Relaxed point defects in In3Ga4Al5As12 (I-4)

Each is one defect in a periodic cell, named by the atoms that it adds and removes. Nearby atoms may have rearranged, and its site needn't be the most stable one. Unless it was free, the lattice is the bulk crystal's, which may come from another functional.

One As vacancy (Al20As47Ga16In12, charge -3), loosely relaxed in r2SCAN:
95
Lattice="0 11.5582 0 11.5582 5.7791 0 2.8896 -2.8896 -17.3208" pbc="T T T"
In 8.617 2.82 -17.303
Ga 11.682 11.674 -17.254
In 3.795 -1.816 -16.339
As 7.015 1.251 -15.901
As 13.166 13.139 -15.921
As 10.212 4.339 -15.841
As 4.4 4.432 -15.841
As 7.213 7.068 -15.835
As 12.828 7.202 -15.837
As 10.173 10.266 -15.849
Ga 5.583 8.582 -14.682
Al 2.704 -0.116 -14.561
Ga 5.721 2.831 -14.508
Ga 11.603 2.791 -14.483
Al 8.694 5.702 -14.477
Al 2.835 5.807 -14.473
Ga 11.486 8.709 -14.47
Al 8.577 11.54 -14.466
As 4.17 1.423 -13.156
As 7.199 9.954 -13.168
As 7.27 4.206 -13.089
As 10.001 7.276 -13.071
As 13.062 10.019 -13.077
As 9.992 13.046 -13.084
As 12.989 4.23 -12.999
As 4.245 7.221 -13.026
In 5.746 11.514 -11.651
Al 2.874 2.833 -11.608
Al 8.639 2.858 -11.575
In 5.76 5.724 -11.56
Al 2.873 8.63 -11.579
Al 8.6 8.662 -11.619
In 11.534 11.538 -11.588
In 11.505 5.768 -11.534
As 7.261 1.472 -10.085
As 4.238 4.197 -10.056
As 7.288 7.271 -10.067
As 13.057 7.288 -10.054
As 4.236 10.027 -10.074
As 10.001 10.015 -10.082
As 13.064 13.046 -10.057
As 9.985 4.236 -10.039
Al 2.878 -0.012 -8.679
Ga 5.767 2.849 -8.663
Al 2.886 5.746 -8.674
Al 8.65 5.771 -8.655
Ga 5.762 8.654 -8.69
Ga 11.538 8.669 -8.667
Al 8.652 11.542 -8.688
Ga 11.548 14.431 -8.678
As 4.393 1.343 -7.266
As 1.367 4.406 -7.263
As 7.148 4.389 -7.272
As 4.41 7.126 -7.286
As 10.181 7.137 -7.271
As 1.356 10.191 -7.292
As 7.144 10.17 -7.293
As 10.175 12.914 -7.294
Al 5.803 5.778 -5.755
In 2.893 8.674 -5.79
In 8.67 8.675 -5.757
Al 5.788 11.543 -5.771
Al 11.56 11.581 -5.757
In 8.718 14.469 -5.752
In 2.885 2.875 -5.741
Al 11.572 5.789 -5.747
As 4.427 4.414 -4.272
As 1.356 7.211 -4.27
As 4.415 10.178 -4.278
As 10.193 10.2 -4.273
As 7.192 12.92 -4.302
As 1.379 1.363 -4.235
As 10.212 4.438 -4.229
As 7.201 7.129 -4.238
Ga 5.853 2.895 -2.887
Al 2.888 5.822 -2.926
Ga 5.799 8.663 -2.878
Al 8.698 11.58 -2.87
Al 8.789 5.859 -2.763
Ga 11.511 8.659 -2.82
Al 2.888 11.506 -2.83
Ga 11.651 14.574 -2.756
As 1.526 4.319 -1.585
As 4.324 13.08 -1.583
As 7.354 4.287 -1.491
As 4.268 7.287 -1.513
As 7.316 10.047 -1.509
As 10.062 13.122 -1.495
As 10.275 7.197 -1.291
As 1.433 10.273 -1.287
Ga 2.695 2.684 -0.13
Ga 8.71 8.612 -0.061
Ga 2.876 8.726 -0.069
In 0.002 5.768 -0.008
In 5.779 11.564 -0.003

One As vacancy (Al20As47Ga16In12, charge +1), loosely relaxed in r2SCAN:
95
Lattice="0 11.5582 0 11.5582 5.7791 0 2.8896 -2.8896 -17.3208" pbc="T T T"
In 3.283 -2.37 -16.955
As 7.212 7.122 -15.884
As 12.883 7.15 -15.875
As 13.069 13.078 -15.881
As 7.062 1.276 -15.83
As 4.406 4.41 -15.838
As 10.161 4.361 -15.845
As 10.252 10.243 -15.837
Al 2.746 0.006 -14.459
Ga 11.552 2.842 -14.477
Ga 5.754 2.872 -14.467
Al 2.865 5.784 -14.489
Al 8.673 11.538 -14.47
Al 8.688 5.74 -14.445
Ga 11.551 8.681 -14.437
Ga 5.984 8.386 -14.241
As 4.239 1.447 -13.123
As 7.29 4.234 -13.081
As 13.055 4.224 -13.068
As 10.031 7.289 -13.075
As 7.296 10.046 -13.055
As 13.085 10.042 -13.077
As 10.022 13.055 -13.077
As 4.221 7.266 -13.038
Al 2.876 2.858 -11.589
Al 8.666 2.876 -11.57
In 11.553 5.79 -11.553
In 11.552 11.547 -11.563
In 5.752 -0.008 -11.536
In 5.796 5.738 -11.539
Al 8.671 8.641 -11.544
Al 2.881 8.68 -11.532
As 7.298 1.509 -10.064
As 4.244 4.229 -10.072
As 10.036 4.248 -10.071
As 13.075 7.298 -10.054
As 10.026 10.041 -10.06
As 13.072 13.065 -10.055
As 7.291 7.285 -10.05
As 4.247 10.034 -10.034
Al 2.876 0 -8.655
Ga 5.782 2.885 -8.665
Al 2.888 5.763 -8.671
Al 8.675 5.769 -8.67
Ga 11.547 8.675 -8.659
Al 8.658 11.552 -8.661
Ga 11.546 14.439 -8.661
Ga 5.772 8.658 -8.648
As 4.398 1.372 -7.283
As 1.366 4.42 -7.271
As 7.16 4.405 -7.279
As 4.409 7.126 -7.274
As 10.179 7.146 -7.285
As 1.364 10.179 -7.279
As 7.141 10.187 -7.273
As 10.17 12.924 -7.272
In 2.88 2.888 -5.771
Al 5.805 5.779 -5.759
Al 11.555 5.78 -5.779
In 2.882 8.649 -5.777
In 8.665 8.669 -5.774
Al 5.759 11.556 -5.774
Al 11.558 11.582 -5.757
In 8.667 14.449 -5.754
As 1.367 1.363 -4.275
As 4.402 4.42 -4.274
As 10.184 4.426 -4.264
As 4.394 10.176 -4.277
As 10.176 10.201 -4.28
As 7.132 12.92 -4.266
As 7.183 7.142 -4.243
As 1.35 7.188 -4.227
Ga 5.78 2.913 -2.889
Al 2.888 5.792 -2.897
Ga 11.508 8.649 -2.904
Ga 5.778 8.665 -2.899
Al 2.871 11.529 -2.889
Al 8.67 11.569 -2.89
Al 8.716 5.788 -2.833
Ga 11.562 14.537 -2.816
As 1.469 4.264 -1.539
As 7.292 4.276 -1.497
As 4.243 7.305 -1.512
As 7.301 10.035 -1.524
As 4.266 13.036 -1.518
As 10.041 13.099 -1.509
As 10.13 7.263 -1.424
As 1.472 10.19 -1.375
Ga 2.829 2.85 -0.103
Ga 8.645 8.62 -0.053
In 5.713 5.74 -0.017
Ga 2.856 8.689 -0.044
In 5.855 11.599 -0.015
In 11.546 11.573 -0.017
Ga 8.754 14.544 -0.013

One As vacancy (Al20As47Ga16In12, charge -1), relaxed in r2SCAN:
95
Lattice="0 11.5582 0 11.5582 5.7791 0 2.8896 -2.8896 -17.3208" pbc="T T T"
In 3.375 -2.36 -17.268
In 2.889 2.838 -17.301
In 8.563 2.796 -17.294
Ga 11.578 5.746 -17.301
Ga 5.784 5.86 -17.277
In 8.646 8.691 -17.265
Ga 11.667 11.657 -17.303
As 6.976 1.15 -15.891
As 13.124 13.153 -15.915
As 4.405 4.405 -15.827
As 10.09 4.411 -15.831
As 13.11 6.939 -15.761
As 10.29 10.195 -15.823
As 6.949 7.382 -15.723
Ga 5.768 2.82 -14.482
Ga 11.566 2.899 -14.485
Al 2.888 5.832 -14.469
Al 8.557 5.871 -14.482
Ga 11.657 8.58 -14.468
Al 8.646 11.507 -14.462
Al 3.212 -0.38 -14.375
Ga 5.283 9.126 -14.325
As 4.28 1.453 -13.063
As 7.291 4.237 -13.108
As 10.039 7.293 -13.092
As 13.108 10.035 -13.093
As 10.031 13.064 -13.112
As 13.076 4.211 -13.027
As 4.219 7.275 -13
As 7.283 10.028 -13.047
Al 2.899 2.864 -11.585
Al 8.687 2.896 -11.594
In 5.785 5.75 -11.582
In 11.566 5.791 -11.585
Al 8.664 8.652 -11.571
In 11.547 11.533 -11.6
Al 2.844 8.606 -11.504
In 5.837 11.577 -11.519
As 4.262 4.235 -10.065
As 10.049 4.264 -10.074
As 7.305 7.27 -10.066
As 13.078 7.301 -10.062
As 4.252 10.037 -10.067
As 10.034 10.03 -10.066
As 7.339 1.547 -10.036
As 13.038 13.026 -10.019
Al 2.893 -0.004 -8.676
Ga 5.788 2.891 -8.655
Al 2.888 5.744 -8.663
Al 8.675 5.769 -8.672
Ga 5.77 8.66 -8.69
Ga 11.558 8.668 -8.662
Al 8.681 11.554 -8.669
Ga 11.543 14.441 -8.66
As 4.407 1.365 -7.276
As 1.372 4.402 -7.255
As 7.162 4.412 -7.267
As 4.413 7.129 -7.293
As 10.185 7.14 -7.278
As 1.375 10.187 -7.285
As 7.15 10.182 -7.302
As 10.179 12.927 -7.269
Al 5.792 5.788 -5.763
Al 11.562 5.773 -5.769
In 2.898 8.656 -5.788
In 8.658 8.67 -5.781
Al 5.787 11.547 -5.781
Al 11.559 11.576 -5.763
In 8.668 14.442 -5.753
In 2.893 2.88 -5.749
As 1.367 1.359 -4.265
As 4.411 4.432 -4.265
As 10.188 4.408 -4.259
As 1.37 7.174 -4.261
As 4.437 10.155 -4.288
As 10.145 10.226 -4.292
As 7.141 12.922 -4.263
As 7.167 7.149 -4.25
Ga 5.782 2.905 -2.873
Al 2.895 5.814 -2.881
Al 8.694 5.782 -2.854
Ga 11.506 8.701 -2.922
Al 2.917 11.517 -2.914
Al 8.651 11.576 -2.85
Ga 5.801 8.663 -2.839
Ga 11.571 14.481 -2.836
As 1.489 4.282 -1.575
As 7.302 4.273 -1.482
As 4.248 7.32 -1.462
As 10.075 7.3 -1.493
As 1.517 10.108 -1.465
As 4.278 13.04 -1.548
As 10.058 13.076 -1.476
As 7.3 10.056 -1.444
Ga 2.571 2.595 -0.134

One As vacancy (Al20As47Ga16In12, charge -2, atomic moments summing to 0.5 μB), loosely relaxed in r2SCAN:
95
Lattice="0 11.5582 0 11.5582 5.7791 0 2.8896 -2.8896 -17.3208" pbc="T T T"
In 8.592 2.825 -17.312
In 8.678 8.683 -17.314
Ga 11.666 11.677 -17.28
In 3.769 -2.105 -16.568
As 7.013 1.242 -15.89
As 12.877 7.167 -15.859
As 13.146 13.124 -15.893
As 10.179 4.344 -15.843
As 4.406 4.418 -15.834
As 7.202 7.103 -15.818
As 10.212 10.25 -15.841
Al 2.782 -0.1 -14.56
Ga 5.545 8.57 -14.621
Ga 5.748 2.837 -14.493
Ga 11.58 2.813 -14.483
Al 8.686 5.718 -14.465
Al 2.856 5.794 -14.458
Ga 11.523 8.678 -14.46
Al 8.59 11.517 -14.47
As 7.196 9.946 -13.167
As 4.206 1.422 -13.147
As 7.286 4.206 -13.083
As 10.017 7.273 -13.074
As 13.069 10.017 -13.079
As 10.001 13.033 -13.092
As 13.044 4.218 -13.043
As 4.244 7.199 -12.989
Al 2.879 2.834 -11.607
Al 8.661 2.857 -11.579
In 11.545 5.769 -11.563
Al 2.88 8.624 -11.56
Al 8.604 8.651 -11.617
In 5.77 11.51 -11.625
In 11.536 11.53 -11.583
In 5.781 5.707 -11.541
As 7.279 1.482 -10.082
As 4.242 4.193 -10.054
As 10.019 4.242 -10.063
As 7.291 7.27 -10.061
As 13.065 7.291 -10.058
As 4.241 10.029 -10.067
As 9.995 10.018 -10.084
As 13.058 13.044 -10.051
Al 2.883 -0.006 -8.677
Ga 5.775 2.852 -8.659
Al 2.886 5.747 -8.671
Al 8.669 5.77 -8.668
Ga 5.764 8.655 -8.682
Ga 11.536 8.673 -8.671
Al 8.652 11.542 -8.679
Ga 11.545 14.431 -8.67
As 4.393 1.351 -7.265
As 1.359 4.415 -7.261
As 7.159 4.395 -7.28
As 4.409 7.129 -7.28
As 10.182 7.142 -7.274
As 1.361 10.192 -7.294
As 7.136 10.178 -7.284
As 10.167 12.919 -7.28
Al 5.811 5.782 -5.759
Al 11.573 5.791 -5.757
In 2.891 8.68 -5.789
In 8.666 8.679 -5.767
Al 5.775 11.55 -5.763
In 2.885 2.888 -5.749
Al 11.556 11.593 -5.744
In 8.694 14.464 -5.744
As 1.375 1.374 -4.25
As 4.419 4.43 -4.277
As 1.349 7.238 -4.25
As 4.406 10.181 -4.267
As 10.175 10.207 -4.272
As 7.161 12.927 -4.28
As 10.197 4.448 -4.242
As 7.197 7.142 -4.237
Ga 5.81 2.905 -2.876
Al 2.887 5.838 -2.931
Ga 5.796 8.672 -2.878
Al 8.681 11.585 -2.872
Al 8.765 5.848 -2.776
Ga 11.511 8.672 -2.846
Al 2.902 11.55 -2.847
Ga 11.606 14.59 -2.758
As 1.507 4.339 -1.597
As 7.324 4.292 -1.494
As 4.257 7.304 -1.514
As 7.31 10.051 -1.505
As 4.291 13.092 -1.527
As 10.052 13.124 -1.495
As 10.241 7.226 -1.32
As 1.49 10.262 -1.299
Ga 2.626 2.741 -0.101
Ga 8.685 8.611 -0.054
In 0.003 5.786 -0.019
Ga 2.895 8.714 -0.029

One Ga vacancy (Al20As48Ga15In12, charge -3), relaxed in r2SCAN:
95
Lattice="0 11.5582 0 11.5582 5.7791 0 2.8896 -2.8896 -17.3208" pbc="T T T"
In 2.906 2.89 -17.292
In 8.653 2.887 -17.289
Ga 11.56 11.56 -17.289
In 2.974 -2.801 -17.209
Ga 5.678 -0.041 -17.236
Ga 5.876 5.817 -17.235
In 8.587 8.578 -17.209
As 7.152 1.349 -15.806
As 4.406 4.424 -15.803
As 10.201 4.398 -15.81
As 12.916 7.158 -15.813
As 10.153 10.197 -15.821
As 12.968 12.918 -15.819
As 4.543 -1.467 -15.66
As 7.016 7.246 -15.66
Al 2.944 -0.033 -14.529
Al 8.612 5.809 -14.526
Ga 5.78 2.886 -14.433
Ga 11.603 2.889 -14.441
Ga 11.516 8.665 -14.443
Al 2.922 5.814 -14.346
Al 8.637 11.518 -14.349
As 4.323 7.412 -13.194
As 7.237 9.917 -13.196
As 4.257 1.496 -13.057
As 7.301 4.278 -13.055
As 13.12 4.269 -13.063
As 10 7.284 -13.063
As 13.065 10.013 -13.061
As 10.053 13.097 -13.062
In 5.694 5.86 -11.663
In 5.866 11.472 -11.667
Al 2.901 2.88 -11.564
Al 8.658 2.892 -11.565
In 11.559 5.775 -11.603
Al 2.926 8.576 -11.619
Al 8.632 8.754 -11.619
In 11.557 11.553 -11.564
As 7.284 1.502 -10.07
As 4.27 4.273 -10.069
As 10.034 4.27 -10.058
As 7.298 7.301 -10.103
As 13.084 7.281 -10.059
As 4.259 10.033 -10.106
As 10.04 10.033 -10.044
As 13.074 13.076 -10.046
Al 2.908 -0.024 -8.698
Ga 5.777 2.888 -8.692
Al 2.89 5.771 -8.679
Al 8.651 5.798 -8.697
Ga 5.776 8.667 -8.717
Ga 11.564 8.664 -8.675
Al 8.665 11.562 -8.681
Ga 11.551 14.443 -8.674
As 4.408 1.356 -7.288
As 1.38 4.407 -7.271
As 7.153 4.414 -7.288
As 4.411 7.145 -7.289
As 10.184 7.14 -7.283
As 1.375 10.192 -7.285
As 7.145 10.187 -7.29
As 10.177 12.923 -7.272
In 2.896 2.876 -5.77
In 8.663 2.894 -5.768
Al 5.778 5.775 -5.778
Al 11.562 5.779 -5.772
In 2.896 8.669 -5.777
In 8.667 8.671 -5.78
Al 5.778 11.551 -5.774
Al 11.56 11.56 -5.771
As 1.374 1.36 -4.259
As 4.417 4.399 -4.269
As 10.194 4.41 -4.262
As 7.153 7.142 -4.274
As 1.37 7.157 -4.271
As 4.406 10.192 -4.26
As 10.187 10.192 -4.269
As 7.143 12.925 -4.263
Al 2.893 5.779 -2.891
Al 8.672 5.778 -2.87
Ga 5.787 8.665 -2.86
Ga 11.557 8.669 -2.856
Al 8.667 11.559 -2.87
Ga 5.756 2.865 -2.834
Al 2.891 11.556 -2.838
Ga 11.584 14.47 -2.837
As 1.529 4.274 -1.507
As 7.294 4.262 -1.49
As 4.255 7.285 -1.506
As 10.051 7.274 -1.486
As 7.288 10.061 -1.487
As 10.045 13.076 -1.491
As 1.533 10.048 -1.442
As 4.246 13.068 -1.441
Ga 8.667 8.666 0.001

One Ga vacancy (Al20As48Ga15In12, charge -2, atomic moments summing to 0.6 μB), relaxed in r2SCAN:
95
Lattice="0 11.5582 0 11.5582 5.7791 0 2.8896 -2.8896 -17.3208" pbc="T T T"
Ga 5.731 -0.024 -17.261
In 2.902 2.887 -17.298
In 8.656 2.889 -17.299
Ga 5.826 5.808 -17.261
Ga 11.556 5.778 -17.304
Ga 11.56 11.56 -17.292
In 2.951 -2.835 -17.24
In 8.608 8.618 -17.241
As 7.169 1.355 -15.8
As 4.392 4.423 -15.803
As 10.171 4.42 -15.805
As 12.945 7.134 -15.806
As 10.169 10.191 -15.815
As 12.951 12.926 -15.813
As 4.532 -1.46 -15.725
As 7.034 7.238 -15.721
Al 2.956 -0.046 -14.47
Al 8.602 5.819 -14.463
Ga 5.779 2.888 -14.437
Ga 11.584 2.901 -14.434
Ga 11.531 8.653 -14.437
Al 2.917 5.818 -14.34
Al 8.643 11.513 -14.34
As 4.345 7.419 -13.218
As 7.219 9.908 -13.218
As 13.116 4.256 -13.051
As 13.067 10.012 -13.059
As 10.051 13.097 -13.059
As 4.275 1.495 -13.046
As 7.283 4.277 -13.041
As 10.004 7.297 -13.05
Al 2.899 2.879 -11.556
Al 8.659 2.893 -11.554
In 11.559 5.775 -11.584
In 5.678 5.86 -11.641
Al 2.943 8.569 -11.612
Al 8.619 8.763 -11.609
In 5.879 11.468 -11.646
In 11.559 11.554 -11.556
As 7.289 1.505 -10.062
As 4.265 4.268 -10.06
As 10.034 4.268 -10.052
As 7.294 7.303 -10.102
As 13.084 7.283 -10.053
As 4.264 10.03 -10.103
As 10.036 10.036 -10.043
As 13.084 13.073 -10.046
Al 2.91 -0.024 -8.694
Ga 5.777 2.887 -8.683
Al 2.887 5.769 -8.668
Al 8.648 5.799 -8.695
Ga 5.778 8.666 -8.708
Ga 11.557 8.663 -8.668
Al 8.668 11.564 -8.673
Ga 11.56 14.444 -8.671
As 4.406 1.358 -7.285
As 1.375 4.404 -7.267
As 7.153 4.415 -7.287
As 4.412 7.146 -7.286
As 10.18 7.138 -7.282
As 1.38 10.191 -7.284
As 7.146 10.188 -7.288
As 10.182 12.927 -7.271
In 2.895 2.877 -5.77
In 8.664 2.895 -5.773
Al 5.78 5.778 -5.778
Al 11.561 5.777 -5.776
In 2.896 8.665 -5.775
In 8.664 8.671 -5.781
Al 5.778 11.553 -5.776
Al 11.556 11.557 -5.769
As 1.372 1.36 -4.263
As 4.415 4.405 -4.272
As 10.191 4.41 -4.268
As 1.37 7.15 -4.271
As 7.156 7.142 -4.269
As 4.408 10.191 -4.264
As 10.181 10.19 -4.265
As 7.147 12.925 -4.27
Ga 5.766 2.875 -2.858
Al 2.893 5.778 -2.888
Al 8.674 5.774 -2.871
Ga 5.786 8.666 -2.868
Ga 11.557 8.669 -2.865
Al 2.891 11.555 -2.854
Al 8.664 11.563 -2.87
Ga 11.573 14.458 -2.857
As 1.526 4.268 -1.505
As 7.295 4.26 -1.494
As 4.257 7.293 -1.504
As 10.044 7.286 -1.486
As 1.52 10.043 -1.47
As 7.292 10.052 -1.484
As 4.257 13.074 -1.471
As 10.043 13.076 -1.492

One Al vacancy (Al19As48Ga16In12, charge -3), relaxed in r2SCAN:
95
Lattice="0 11.5582 0 11.5582 5.7791 0 2.8896 -2.8896 -17.3208" pbc="T T T"
In 8.671 2.894 -17.267
Ga 5.771 5.775 -17.303
In 8.67 8.672 -17.312
Ga 11.573 11.567 -17.3
In 2.976 -2.812 -17.219
Ga 5.73 -0.091 -17.245
Ga 11.615 5.873 -17.246
In 14.367 8.593 -17.221
As 7.117 1.382 -15.81
As 4.407 4.387 -15.817
As 10.225 4.404 -15.808
As 7.169 7.135 -15.813
As 10.171 10.208 -15.812
As 12.935 12.955 -15.815
As 4.295 -1.226 -15.661
As 13.045 7.011 -15.662
Ga 11.607 8.62 -14.535
Ga 5.73 8.721 -14.534
Al 2.891 5.779 -14.446
Al 8.709 5.78 -14.435
Al 8.629 11.56 -14.434
Ga 5.722 2.856 -14.336
Ga 11.619 2.927 -14.335
As 4.123 1.428 -13.201
As 13.219 4.351 -13.196
As 7.326 4.271 -13.057
As 4.252 7.315 -13.069
As 10.069 7.305 -13.055
As 7.272 10.033 -13.053
As 13.087 10.023 -13.068
As 10.015 13.066 -13.059
In 5.7 0.09 -11.657
In 11.64 5.689 -11.657
Al 2.976 2.854 -11.62
In 5.771 5.785 -11.587
Al 2.804 8.702 -11.617
Al 8.671 8.669 -11.583
In 11.569 11.551 -11.587
Al 8.67 2.889 -11.547
As 7.293 1.501 -10.061
As 4.255 4.274 -10.051
As 10.044 4.28 -10.062
As 7.299 7.301 -10.06
As 13.091 7.29 -10.103
As 4.247 10.047 -10.102
As 10.041 10.037 -10.059
As 13.085 13.061 -10.05
Al 2.888 0 -8.706
Ga 5.784 2.893 -8.687
Al 2.891 5.777 -8.663
Al 8.673 5.783 -8.679
Ga 11.583 8.649 -8.702
Ga 5.759 8.689 -8.704
Al 8.668 11.558 -8.68
Ga 11.554 14.443 -8.691
As 4.403 1.366 -7.291
As 1.371 4.403 -7.277
As 7.153 4.417 -7.279
As 10.193 7.149 -7.284
As 4.413 7.154 -7.281
As 1.373 10.191 -7.291
As 7.149 10.19 -7.286
As 10.189 12.922 -7.28
In 2.891 2.883 -5.769
In 8.677 2.896 -5.774
Al 5.78 5.784 -5.772
Al 11.564 5.778 -5.776
In 2.885 8.668 -5.776
In 8.674 8.672 -5.774
Al 5.778 11.563 -5.782
Al 11.558 11.553 -5.771
As 1.368 1.366 -4.263
As 4.407 4.416 -4.265
As 10.191 4.419 -4.263
As 1.373 7.141 -4.266
As 7.158 7.145 -4.266
As 4.407 10.192 -4.277
As 10.192 10.188 -4.26
As 7.156 12.927 -4.278
Ga 5.788 2.893 -2.867
Al 2.874 5.762 -2.855
Al 8.688 5.798 -2.853
Ga 5.78 8.671 -2.868
Al 2.893 11.555 -2.872
Al 8.67 11.564 -2.871
Ga 11.562 14.448 -2.855
Ga 11.562 8.668 -2.832
As 1.52 4.261 -1.456
As 7.302 4.277 -1.49
As 4.261 7.286 -1.494
As 10.045 7.3 -1.455
As 7.301 10.041 -1.502
As 1.511 10.057 -1.487
As 4.263 13.081 -1.505
As 10.052 13.064 -1.486

One Al vacancy (Al19As48Ga16In12, charge -2, atomic moments summing to 0.6 μB), relaxed in r2SCAN:
95
Lattice="0 11.5582 0 11.5582 5.7791 0 2.8896 -2.8896 -17.3208" pbc="T T T"
Ga 5.747 -0.061 -17.262
In 8.67 2.891 -17.281
Ga 5.771 5.781 -17.303
Ga 11.59 5.823 -17.263
In 8.667 8.671 -17.305
Ga 11.575 11.564 -17.295
In 2.949 -2.829 -17.244
In 14.414 8.614 -17.249
As 7.134 1.379 -15.81
As 4.419 4.39 -15.81
As 10.204 4.399 -15.802
As 7.147 7.155 -15.805
As 10.192 10.183 -15.807
As 12.93 12.956 -15.811
As 4.307 -1.244 -15.716
As 13.016 7.047 -15.728
Ga 11.605 8.616 -14.466
Ga 5.724 8.73 -14.485
Al 2.89 5.78 -14.447
Al 8.695 5.789 -14.43
Al 8.642 11.551 -14.43
Ga 5.731 2.85 -14.331
Ga 11.612 2.929 -14.329
As 4.117 1.41 -13.231
As 13.216 4.381 -13.228
As 7.321 4.274 -13.055
As 4.24 7.32 -13.062
As 13.1 10.022 -13.056
As 10.018 13.064 -13.055
As 10.062 7.294 -13.036
As 7.273 10.043 -13.042
In 5.694 0.099 -11.641
Al 2.982 2.836 -11.613
In 11.642 5.679 -11.633
In 5.767 5.785 -11.575
Al 2.8 8.726 -11.616
Al 8.667 8.671 -11.564
In 11.569 11.553 -11.571
Al 8.67 2.89 -11.541
As 7.291 1.505 -10.06
As 4.254 4.265 -10.052
As 10.045 4.273 -10.055
As 7.295 7.301 -10.055
As 13.094 7.287 -10.098
As 10.044 10.037 -10.052
As 4.246 10.052 -10.098
As 13.087 13.074 -10.056
Al 2.89 0.001 -8.696
Ga 5.786 2.893 -8.678
Al 2.89 5.779 -8.669
Al 8.674 5.783 -8.675
Ga 11.584 8.648 -8.695
Ga 5.757 8.689 -8.697
Al 8.665 11.558 -8.676
Ga 11.553 14.44 -8.679
As 4.404 1.369 -7.285
As 1.372 4.406 -7.281
As 7.156 4.417 -7.278
As 10.195 7.147 -7.283
As 4.41 7.153 -7.285
As 1.376 10.189 -7.287
As 7.148 10.189 -7.284
As 10.185 12.92 -7.278
In 2.889 2.886 -5.772
In 8.674 2.893 -5.774
Al 5.78 5.785 -5.777
Al 11.565 5.774 -5.776
In 2.89 8.668 -5.778
In 8.675 8.672 -5.779
Al 5.778 11.563 -5.779
Al 11.558 11.553 -5.773
As 1.371 1.366 -4.266
As 4.408 4.419 -4.271
As 10.19 4.414 -4.266
As 1.375 7.143 -4.272
As 7.16 7.143 -4.271
As 4.412 10.19 -4.273
As 10.192 10.188 -4.264
As 7.156 12.926 -4.273
Ga 5.783 2.897 -2.875
Al 2.882 5.774 -2.868
Al 8.683 5.786 -2.864
Ga 5.787 8.666 -2.873
Al 2.894 11.555 -2.875
Al 8.674 11.562 -2.874
Ga 11.563 14.445 -2.864
Ga 11.563 8.667 -2.847
As 1.531 4.262 -1.476
As 7.303 4.268 -1.491
As 4.262 7.294 -1.496
As 10.04 7.294 -1.474
As 7.301 10.046 -1.496
As 1.513 10.052 -1.492
As 4.267 13.079 -1.504
As 10.05 13.067 -1.486

One In vacancy (Al20As48Ga16In11, charge -3), loosely relaxed in r2SCAN:
95
Lattice="0 11.5582 0 11.5582 5.7791 0 2.8896 -2.8896 -17.3208" pbc="T T T"
Ga 5.692 -0.081 -17.253
Ga 11.648 11.638 -17.248
As 4.203 -1.581 -16.036
As 13.139 13.135 -16.032
As 7.135 1.351 -15.832
As 4.405 4.432 -15.839
As 10.202 4.403 -15.826
As 12.936 7.127 -15.839
As 7.14 7.157 -15.822
As 10.203 10.205 -15.829
Al 2.954 -0.081 -14.541
Ga 11.643 2.807 -14.54
Ga 5.767 2.894 -14.472
Al 8.67 5.778 -14.475
Al 2.824 5.855 -14.538
Ga 11.572 8.661 -14.471
Ga 5.696 8.751 -14.538
Al 8.669 11.558 -14.443
As 4.245 1.5 -13.093
As 7.305 4.258 -13.066
As 13.089 4.253 -13.083
As 4.25 7.302 -13.083
As 10.035 7.297 -13.066
As 7.29 10.032 -13.078
As 13.091 10.054 -13.089
As 10.051 13.083 -13.078
In 5.781 0.005 -11.587
Al 2.889 2.886 -11.59
Al 8.681 2.887 -11.572
In 5.765 5.79 -11.595
In 11.574 5.764 -11.593
Al 2.89 8.666 -11.578
Al 8.657 8.668 -11.572
In 11.557 11.55 -11.583
As 7.305 1.516 -10.058
As 4.258 4.257 -10.066
As 10.043 4.263 -10.056
As 7.295 7.291 -10.057
As 13.077 7.299 -10.063
As 4.257 10.045 -10.059
As 10.029 10.041 -10.056
As 13.081 13.068 -10.055
Al 2.887 0.002 -8.667
Ga 5.781 2.892 -8.665
Al 2.892 5.774 -8.664
Al 8.671 5.78 -8.666
Ga 5.777 8.672 -8.664
Ga 11.555 8.669 -8.661
Al 8.665 11.558 -8.657
Ga 11.56 14.44 -8.659
As 4.399 1.374 -7.272
As 1.376 4.412 -7.266
As 7.16 4.409 -7.27
As 4.41 7.145 -7.269
As 10.182 7.148 -7.271
As 1.376 10.188 -7.273
As 7.146 10.191 -7.263
As 10.18 12.924 -7.262
Al 5.793 5.78 -5.752
Al 11.558 5.778 -5.75
Al 5.761 11.558 -5.75
In 2.876 2.878 -5.73
In 2.888 8.662 -5.742
In 8.671 8.676 -5.739
Al 11.559 11.558 -5.743
In 8.682 14.462 -5.728
As 4.414 4.414 -4.258
As 7.144 12.924 -4.26
As 1.366 1.358 -4.247
As 10.192 4.424 -4.244
As 7.17 7.138 -4.245
As 1.363 7.155 -4.244
As 4.386 10.2 -4.242
As 10.196 10.185 -4.244
Al 2.882 5.774 -2.865
Ga 5.78 8.671 -2.873
Al 8.676 11.563 -2.865
Ga 5.784 2.892 -2.836
Al 8.745 5.846 -2.79
Ga 11.479 8.586 -2.786
Al 2.813 11.495 -2.788
Ga 11.635 14.531 -2.783
As 1.518 4.24 -1.503
As 7.318 4.271 -1.487
As 4.242 7.313 -1.496
As 7.32 10.025 -1.493
As 4.246 13.071 -1.491
As 10.039 13.097 -1.502
As 10.248 7.086 -1.299
As 1.312 10.251 -1.294
Ga 8.751 8.573 -0.077
Ga 2.816 8.765 -0.075
In 0.001 5.779 -0.012
In 5.773 5.783 0.001
In 5.787 11.555 0.001
